Relaxed structures: amorphous As32Se42.2Te25.8

A learned potential made each cell by melting and quenching, and set its density. DFT then relaxed only the atoms.

A cell of the glass (As26Se34Te21), relaxed in r2SCAN-D3:
81
Lattice="13.7084 0 0 0 13.7084 0 0 0 13.7084" pbc="T T T"
Se 4.345 6.941 0.087
As 7.153 11.501 0.069
Te 12.521 0.641 0.163
Te 1.296 4.722 0.272
Se 5.131 3.543 0.369
As 7.841 1.236 0.614
As 12.322 10.674 0.819
Se 9.552 2.938 0.885
Se 0.108 8.858 0.93
Se 5.262 12.758 0.858
Se 9.021 12.812 0.949
As 2.221 2.246 1.028
Se 1.867 12.628 1.013
Te 9.925 7.648 1.054
As 5.502 5.48 1.663
Se 6.939 9.748 1.751
As 0.546 0.732 2.127
Te 12.261 7.211 2.391
As 9.157 9.615 2.659
Se 7.034 1.635 2.848
Se 12.529 11.74 3.004
As 3.429 5.308 3.077
As 6.22 13.066 3.134
Se 2.825 2.914 3.253
Te 13.257 3.56 3.277
Se 2.428 10.444 3.744
Te 10.774 4.742 3.79
Se 4.885 7.698 3.953
As 0.034 10.024 4.171
Te 4.077 0.135 4.424
Te 9.875 1.186 4.538
Se 8.429 8.248 4.545
Te 7.083 4.712 4.962
As 4.61 5.634 5.19
Te 1.315 6.901 5.166
Te 8.482 12.439 5.151
As 3.231 8.884 5.336
Te 10.744 8.239 5.642
Se 12.114 0.64 5.708
As 13.295 2.671 5.813
Te 6.204 10.399 5.768
Se 13.351 11.195 6.271
Te 11.61 4.638 6.471
Te 4.613 12.421 6.768
Se 5.985 1.485 7.106
Se 0.126 7.569 7.387
As 1.133 9.771 7.515
Te 6.756 3.983 7.565
Se 8.936 12.637 7.703
Te 2.274 3.938 7.953
Se 10.36 9.054 8.106
Se 1.447 0.331 8.227
As 8.365 10.39 8.376
Te 10.171 2.701 8.758
As 3.273 1.729 9.048
Se 3.871 5.618 8.958
Se 12.671 3.154 9.091
Se 4.092 10.07 9.072
As 7.136 1 9.186
Se 11.936 13.089 9.54
Se 0.428 10.246 9.751
As 13.642 0.967 9.977
As 2.519 11.348 10.43
Se 5.644 13.179 10.36
As 8.919 6.745 10.453
Se 6.335 2.849 10.645
Te 2.353 6.907 10.662
Se 11.313 6.6 10.756
Te 9.42 10.655 10.815
Te 10.295 0.834 10.874
As 4.391 8.593 10.987
Se 2.778 1.84 11.428
Se 8.073 8.713 11.673
As 5.12 1.258 11.948
Se 13.534 4.049 11.926
As 9.617 3.594 12.258
Se 8.084 5.459 12.326
Se 3.146 10.063 12.415
As 3.645 5.008 12.539
As 11.525 5.214 12.703
As 0.136 12.175 13.161

A cell of the glass (As26Se34Te21), relaxed in r2SCAN-D3:
81
Lattice="13.7084 0 0 0 13.7084 0 0 0 13.7084" pbc="T T T"
Se 1.546 4.147 0.057
As 3.704 3.123 0.264
As 11.056 8.852 0.338
Te 7.797 2.158 0.435
As 8.945 5.826 0.495
As 3.854 8.025 0.708
As 1.984 11.246 1.231
Se 2.999 1.131 1.449
Te 11.968 4.736 1.641
Se 1.855 7.795 1.942
Se 6.991 10.032 2.039
Se 11.928 12.376 1.963
Te 5.857 12.411 2.195
Se 4.119 4.148 2.425
Se 8.947 7.311 2.383
Se 12.538 8.071 2.876
As 5.82 2.55 3.032
Te 5.341 8.393 2.977
Se 10.28 11.154 3.18
Te 3.505 11.888 3.389
As 9.391 3.001 3.597
Te 13.663 3.807 3.572
As 10.881 6.484 3.605
Te 0.026 13.058 3.618
Se 7.325 4.286 3.69
Se 8.421 0.781 3.937
As 11.738 9.745 4.536
Te 12.597 1.561 4.809
Te 2.513 1.811 4.941
Se 5.071 1.675 5.182
Se 4.326 6.132 5.516
Se 10.126 8.37 5.471
Te 4.801 9.979 5.64
Se 8.1 11.458 5.595
Se 10.248 3.793 5.721
As 9.581 13.359 5.705
Se 1.074 8.476 5.755
As 1.94 6.229 6.176
Se 7.786 6.167 7.036
As 8.384 3.811 7.23
Te 4.684 12.406 7.372
As 2.498 1.961 7.609
Se 8.364 0.447 7.693
Se 0.679 3.542 7.722
As 5.423 6.244 7.669
As 2.185 9.123 7.827
As 7.378 11.991 7.803
Te 1.173 13.414 7.757
Te 5.91 8.813 8.016
As 12.23 9.45 7.99
Se 2.101 6.758 8.51
Se 10.812 11.247 8.774
As 10.061 4.421 8.979
Se 11.097 2.263 9.224
Se 0.485 10.091 9.232
Se 11.196 7.863 9.524
As 13.468 2.609 9.76
As 9.43 9.429 9.781
Te 4.05 11.512 9.892
As 1.99 13.244 10.265
Te 7.564 6.822 10.439
Se 7.022 1.025 10.534
Se 2.875 1.667 10.578
Se 8.34 4.343 10.73
As 8.189 12.659 10.913
Se 13.2 4.669 10.981
Te 12.596 12.853 11.314
As 1.853 4.819 11.485
Se 2.013 7.23 11.869
Te 9.29 10.046 12.365
Te 9.988 2.327 12.482
As 5.981 0.811 12.68
Te 10.17 13.189 12.695
Se 10.74 6.755 12.874
Se 6.807 12.233 12.86
Se 13.19 9.363 13.014
Te 6.714 6.854 13.051
Te 13.673 0.63 13.421
As 2.355 13.265 13.445
Se 3.613 10.255 13.513
As 0.431 7.243 13.687

A cell of the glass (As26Se34Te21), relaxed in r2SCAN-D3:
81
Lattice="13.7084 0 0 0 13.7084 0 0 0 13.7084" pbc="T T T"
As 12.358 12.59 0.127
As 2.831 13.366 0.444
Se 0.107 5.981 0.509
Se 10.917 3.741 0.772
Se 1.185 1.33 0.989
As 8.66 8.846 1.009
Se 4.898 0.832 1.137
Se 10.194 12.837 1.188
As 8.881 2.571 1.48
Se 7.162 4.263 1.482
As 10.247 5.829 1.714
As 6.659 7.533 1.663
As 12.301 7.238 1.844
Te 2.821 7.908 2.004
Te 5.084 9.508 2.412
Se 2.769 12.294 2.632
Te 6.772 12.541 2.75
As 10.594 11.151 2.833
Te 3.645 3.717 2.892
As 0.568 11.261 2.899
Se 7.832 7.137 3.746
As 6.978 4.843 3.846
Se 8.402 10.865 3.835
Te 3.663 6.202 4.034
Se 13.117 6.409 3.999
Se 13.402 13.153 4.149
Te 1.51 2.678 4.271
Se 10.619 1.054 4.418
Se 9.067 3.89 4.638
Se 1.374 9.903 4.744
As 11.188 12.462 4.891
As 8.359 1.597 5.019
Se 12.343 8.084 5.43
Te 5.164 13.408 5.711
Te 10.044 7.068 6.253
Te 5.068 10.646 6.272
Se 5.054 3.776 6.507
As 1.334 11.575 6.479
As 2.336 2.77 6.752
Se 11.455 4.112 6.874
Se 9.254 9.48 6.884
Te 6.466 7.263 6.983
Se 0.15 1.509 7.083
Se 1.227 4.851 7.503
Te 8.278 1.592 7.741
Se 3.044 10.49 7.822
Te 7.885 12.568 7.849
Te 13.037 10.608 7.92
Se 4.29 0.5 8.051
As 5.568 2.528 8.421
As 13.209 3.417 8.403
As 9.647 4.576 8.402
Te 4.272 6.324 8.465
As 7.654 8.984 8.597
Te 11.977 13.031 8.833
As 10.78 6.601 9.202
Te 9.666 12.138 9.958
Se 8.862 7.697 10.247
Te 3.151 3.418 10.361
Se 10.355 3.37 10.398
Te 4.059 8.198 10.451
Se 13.423 8.058 10.769
Te 2.048 0.927 10.897
Te 5.313 11.473 10.956
Se 6.009 0.273 11.114
Se 11.567 5.244 11.185
Te 6.778 5.029 11.26
As 0.137 10.332 11.399
As 4.929 3.496 12.335
Se 12.015 0.766 12.387
As 5.538 7.011 12.404
As 1.289 7.318 12.497
Se 11.719 10.677 12.485
As 0.346 2.065 12.556
Se 7.696 9.986 12.775
Se 8.272 1.954 12.923
As 6.771 0.1 13.335
Se 1.545 9.563 13.302
Se 9.63 7.057 13.41
Se 4.027 5.453 13.466
As 5.892 11.191 13.692

A cell of the glass (As26Se34Te21), relaxed in r2SCAN-D3:
81
Lattice="13.7084 0 0 0 13.7084 0 0 0 13.7084" pbc="T T T"
Se 6.155 1.383 0.034
As 12.313 0.688 0.17
Se 5.451 9.516 0.324
Te 9.549 11.348 0.302
Te 3.662 1.66 0.564
Se 0.212 3.434 0.814
Se 4.569 5.963 0.75
As 7.424 8.318 1.177
Te 1.949 9.865 1.22
As 10.56 4.522 1.381
Te 0.884 5.895 1.382
As 13.19 10.853 1.464
Se 0.179 13.16 1.515
Se 10.266 6.957 1.861
Te 10.435 1.287 1.971
Te 3.37 11.933 2.336
Se 8.373 9.97 2.557
Te 4.144 3.272 2.734
Te 5.831 6.88 2.791
Se 8.83 4.057 2.923
Te 7.579 12.672 3.539
Se 12.156 2.077 3.661
As 9.079 6.328 3.843
Se 12.943 10.466 3.855
Te 1.915 5.407 3.955
As 4.273 10.143 4.016
As 11.226 12.123 4.106
Se 7.395 1.417 4.574
Se 4.319 1.825 4.815
As 12.643 0.206 5.135
Se 11.04 6.089 5.238
Se 0.593 7.134 5.374
Te 6.095 11.394 5.447
Se 2.568 10.438 5.662
Te 1.898 2.151 5.859
Se 7.156 4.291 6.235
Se 10.212 11.433 6.21
As 2.513 8.188 6.43
As 6.431 6.614 6.607
As 10.921 1.139 6.674
Te 6.745 0.81 6.988
Se 12.235 3.17 7.189
As 11.591 9.711 7.21
As 9.887 5.765 7.338
Se 8.435 7.733 7.368
Te 3.52 4.38 7.484
Se 1.999 0.263 7.575
Se 0.001 10.846 7.621
As 6.829 3.162 8.331
As 0.93 8.693 8.299
Se 4.875 12.316 8.722
Se 11.616 6.658 8.809
Te 1.316 5.244 8.885
Te 5.214 6.264 8.852
Te 11.625 0.09 8.961
As 7.155 11.488 9.09
As 13.225 2.169 9.158
Se 9.039 3.389 9.436
Te 10.373 10.21 9.467
Se 2.608 1.199 9.67
Se 2.67 9.425 9.826
As 10.071 7.721 10.299
As 1.633 11.528 10.402
As 4.484 13.647 10.647
Te 8.297 13.237 10.694
Se 6.927 10.016 10.987
Se 12.346 3.342 11.121
As 8.704 2.494 11.637
Te 2.014 5.23 11.591
Te 0.108 8.259 11.81
Se 13.481 10.838 11.758
As 6.31 3.077 12.034
Se 7.005 6.742 12
Se 3.276 12.145 12.102
As 0.769 2.955 12.221
Se 11.402 7.759 12.355
Se 11.097 13.028 12.427
As 4.836 7.661 12.676
As 7.208 11.777 12.659
Se 9.501 4.685 12.765
As 7.097 4.928 13.564

A cell of the glass (As26Se35Te21), relaxed in r2SCAN-D3:
82
Lattice="13.7657 0 0 0 13.7657 0 0 0 13.7657" pbc="T T T"
Se 5.01 8.6 0.036
As 12.665 10.388 0.126
Se 1.165 11.374 0.23
As 13.139 3.09 0.322
Te 3.811 6.538 0.323
As 5.97 2.3 0.391
As 0.555 13.707 0.45
Te 7.791 5.485 0.849
As 8.005 10.279 0.942
Se 11.023 3.916 1.172
Se 13.196 8.445 1.399
Se 12.123 13.72 1.483
Te 4.363 13.311 1.638
Se 5.554 5.125 1.856
Se 7.951 8.37 2.433
Se 9.473 11.409 2.517
Se 1.557 0.633 2.58
Te 1.987 6.47 2.686
Te 11.782 5.511 2.997
Te 4.495 10.346 2.98
As 10.183 9.165 3.149
Te 0.566 10.122 3.22
As 13.064 1.083 3.393
Te 5.2 1.441 3.956
Te 4.307 7.923 4.347
Te 3.322 4.684 4.369
As 7.962 3.205 4.488
As 7.018 13.39 4.535
Se 8.968 0.973 4.794
Te 2.773 11.793 4.826
Se 1.541 2.998 5.059
As 11.564 3.894 5.06
As 7.437 9.933 5.107
Se 12.551 13.169 5.05
Se 9.708 9.172 5.498
Te 13.275 9.316 5.597
Se 6.118 3.069 5.961
Se 9.4 4.439 6.007
Se 6.347 8.088 6.106
Se 12.839 5.552 6.26
As 0.491 0.092 6.592
As 1.749 8.308 6.569
Se 6.102 13.16 6.797
Se 3.048 10.403 6.885
As 0.828 4.105 7.088
As 7.354 11.236 7.299
Te 13.107 2.108 7.889
Te 9.824 12.08 7.881
Se 13.574 12.165 8.171
Se 3.855 6.355 8.528
Te 9.342 0.89 8.575
Se 7.286 5.716 8.553
Se 3.102 0.109 8.689
Se 0.603 8.062 8.706
Se 10.806 4.89 8.833
Te 10.554 8.625 8.793
Te 6.094 9.615 9.017
As 1.335 12.826 9.933
As 8.757 4.44 10.045
As 5.551 5.815 10.189
As 2.316 7.2 10.182
As 11.697 10.461 10.319
Se 2.475 10.713 10.3
Se 5.39 3.402 10.364
As 11.309 6.67 10.373
Te 1.327 4.775 10.609
As 4.39 0.245 10.7
Te 8.232 0.617 11.051
Se 6.153 10.887 11.195
As 9.462 10.838 11.385
Se 9.291 6.178 11.637
Se 12.034 13.501 11.732
Te 12.191 2.329 11.772
As 3.961 11.785 11.811
Se 12.872 9.059 11.883
Se 2.855 1.46 12.115
As 4.314 3.306 12.495
Te 13.269 5.316 12.633
As 9.854 13.007 12.604
Se 7.947 3.245 13.209
Se 9.685 9.308 13.253
Se 6.22 13.697 13.638

A cell of the glass (As26Se34Te21), relaxed in r2SCAN-D3:
81
Lattice="13.7084 0 0 0 13.7084 0 0 0 13.7084" pbc="T T T"
Te 13.011 1.457 0.136
As 2.639 6.508 0.31
As 0.185 10.419 0.435
Se 4.344 4.798 0.456
As 9.082 6.651 0.468
As 11.567 11.258 0.492
As 12.906 6.716 0.597
As 2.273 13.017 0.658
Se 3.153 1.484 1.054
Se 11.893 13.351 1.656
Se 7.124 2.975 1.755
As 6.599 9.602 1.772
Se 4.271 9.062 1.954
Se 6.59 12.044 1.977
Se 9.87 8.003 2.273
Te 0.179 9.243 2.803
Se 6.555 6.284 3.092
As 5.852 1.532 3.223
Te 0.631 2.42 3.233
As 8.537 11.762 3.333
As 9.148 0.494 3.615
Se 9.537 4.637 3.857
As 11.874 5.307 4.003
As 8.654 6.866 4.113
As 5.125 8.107 4.06
As 11.631 11.641 4.146
Te 4.384 3.438 4.293
Se 3.089 6.938 4.548
Te 0.555 11.378 4.558
Te 2.554 1.491 4.949
Se 7.41 1.287 5.07
As 12.601 3.141 5.127
Se 10.978 0.026 5.198
Te 4.999 11.32 5.151
Se 7.57 11.057 5.421
Se 10.659 10.029 5.659
Se 11.803 6.688 5.944
Se 0.488 4.066 6.647
Se 6.522 4.666 6.781
As 12.73 9.54 6.829
As 3.494 6.536 6.925
Te 5.822 7.719 7.192
Se 0.378 13.359 7.196
Te 9.969 2.943 7.313
Se 4.822 10.149 7.415
As 12.512 5.273 7.814
Te 2.079 8.473 8.001
Se 8.942 13.063 7.96
Te 4.718 3.157 8.185
Te 8.504 5.011 8.318
As 2.555 13.68 8.27
As 6.56 13.088 8.385
Te 12.943 11.389 8.631
Te 11.495 8.703 9.106
As 9.651 1.23 9.343
Te 8.88 9.832 9.253
Se 2.067 2.051 9.362
Te 0.488 6.668 9.356
Te 12.333 1.149 9.699
Te 6.448 1.696 9.701
Se 2.453 12.108 10.128
Se 6.285 11.715 10.406
Te 3.885 5.515 10.453
Se 8.383 7.742 10.662
As 4.424 13.097 11.26
Se 11.865 2.523 11.756
Se 3.228 7.541 11.915
Te 9.037 12.512 11.859
Se 11.57 12.164 11.973
Te 2.683 2.051 12.106
Se 7.405 3.885 12.175
As 1.041 13.701 12.254
As 5.725 5.658 12.356
Se 13.202 8.576 12.755
As 9.044 8.725 12.766
Se 6.687 9.134 13.163
Se 4.052 11.784 13.25
Se 11.076 5.569 13.283
As 6.701 1.866 13.378
Se 0.755 5.099 13.387
Se 8.829 0.785 13.611
